Relaxed surfaces of ZnSnO3 (R3c)

Miller indices refer to the conventional cell with roughly a = 5.4 Å, c = 14.2 Å. A slab's termination, or an adsorbate's site, needn't be the most stable one. Unless it was free, the lattice is the bulk crystal's, which may come from another functional.

A (10-14) slab (72 O, 24 Sn and 24 Zn atoms), relaxed in r2SCAN with the first 54 atoms held:
120
Lattice="7.6728 0 0 0 15.8101 0 0 0 25.3995" pbc="T T F"
O 2.106 0.848 10.713
O 5.942 4.422 10.713
O 2.106 6.118 10.713
O 5.942 9.692 10.713
O 2.106 11.388 10.713
O 5.942 14.962 10.713
Zn 3.832 0 11.231
Zn 7.668 0 11.231
Zn 3.832 5.27 11.231
Zn 7.668 5.27 11.231
Zn 3.832 10.54 11.231
Zn 7.668 10.54 11.231
Sn 1.64 2.635 11.588
Sn 5.476 2.635 11.588
Sn 1.64 7.905 11.588
Sn 5.476 7.905 11.588
Sn 1.64 13.175 11.588
Sn 5.476 13.175 11.588
O 7.364 1.883 11.805
O 3.527 3.387 11.805
O 7.364 7.153 11.805
O 3.527 8.657 11.805
O 7.364 12.423 11.805
O 3.527 13.927 11.805
O 4.692 1.035 12.7
O 0.856 4.235 12.7
O 4.692 6.305 12.7
O 0.856 9.505 12.7
O 4.692 11.575 12.7
O 0.856 14.775 12.7
O 1.889 1.787 13.493
O 5.725 3.483 13.493
O 1.889 7.057 13.493
O 5.725 8.753 13.493
O 1.889 12.327 13.493
O 5.725 14.023 13.493
Zn 3.615 2.635 14.011
Zn 7.452 2.635 14.011
Zn 3.615 7.905 14.011
Zn 7.452 7.905 14.011
Zn 3.615 13.175 14.011
Zn 7.452 13.175 14.011
Sn 1.423 0 14.368
Sn 5.259 0 14.368
Sn 1.423 5.27 14.368
Sn 5.259 5.27 14.368
Sn 1.423 10.54 14.368
Sn 5.259 10.54 14.368
O 7.147 0.752 14.585
O 3.31 4.518 14.585
O 7.147 6.022 14.585
O 3.31 9.788 14.585
O 7.147 11.292 14.585
O 3.31 15.058 14.585
O 4.893 1.068 7.172
O 1.052 4.197 7.17
O 6.402 8.844 7.774
O 2.578 12.223 7.761
O 2.267 1.852 7.901
O 6.101 3.412 7.897
Zn 4.145 2.597 8.009
Zn 0.308 2.662 7.998
O 2.067 7.087 7.961
O 5.905 13.991 7.953
Zn 0.261 7.881 8.372
Zn 4.099 13.199 8.366
Sn 5.598 0.066 8.694
O 7.597 0.732 8.659
O 3.76 4.54 8.667
Sn 1.759 5.198 8.688
Sn 1.893 0.167 8.845
Sn 5.732 5.095 8.841
Zn 3.587 7.791 8.769
O 3.756 9.724 8.824
Sn 5.766 10.339 8.82
Sn 1.932 10.743 8.821
O 7.596 11.347 8.813
Zn 7.423 13.283 8.76
O 7.456 6.086 9.021
O 3.623 14.994 9.016
O 4.97 12.014 9.84
O 1.038 14.218 9.847
O 4.868 6.853 9.868
O 1.129 9.064 9.854
O 4.878 1.571 9.957
O 1.041 3.709 9.965
O 4.566 1.656 15.38
O 0.672 3.675 15.409
O 0.681 8.91 15.433
O 4.484 12.122 15.38
O 0.723 14.155 15.353
O 4.511 6.897 15.483
O 5.718 9.653 16.239
O 1.841 0.942 16.298
O 1.859 6.113 16.251
O 5.396 14.824 16.366
O 5.414 4.496 16.463
O 1.466 11.346 16.461
Zn 3.385 5.007 16.667
Zn 7.195 10.83 16.662
Sn 1.251 7.823 16.989
Zn 3.364 15.769 17.042
Sn 5.016 2.493 17.126
Sn 1.162 2.661 17.104
Sn 5.09 7.98 17.104
Sn 4.855 13.029 17.134
Zn 7.144 5.182 17.174
Sn 0.956 13.559 17.218
Zn 3.048 10.627 17.31
O 6.933 1.936 17.372
O 6.866 12.524 17.441
O 2.944 13.89 17.42
O 3.169 3.289 17.457
O 7.054 7.199 17.525
O 2.995 8.634 17.566
Zn 6.457 0.049 17.816
O 4.649 0.855 18.205
O 0.65 4.209 18.212
O 4.348 11.509 18.25
O 0.312 14.975 18.388
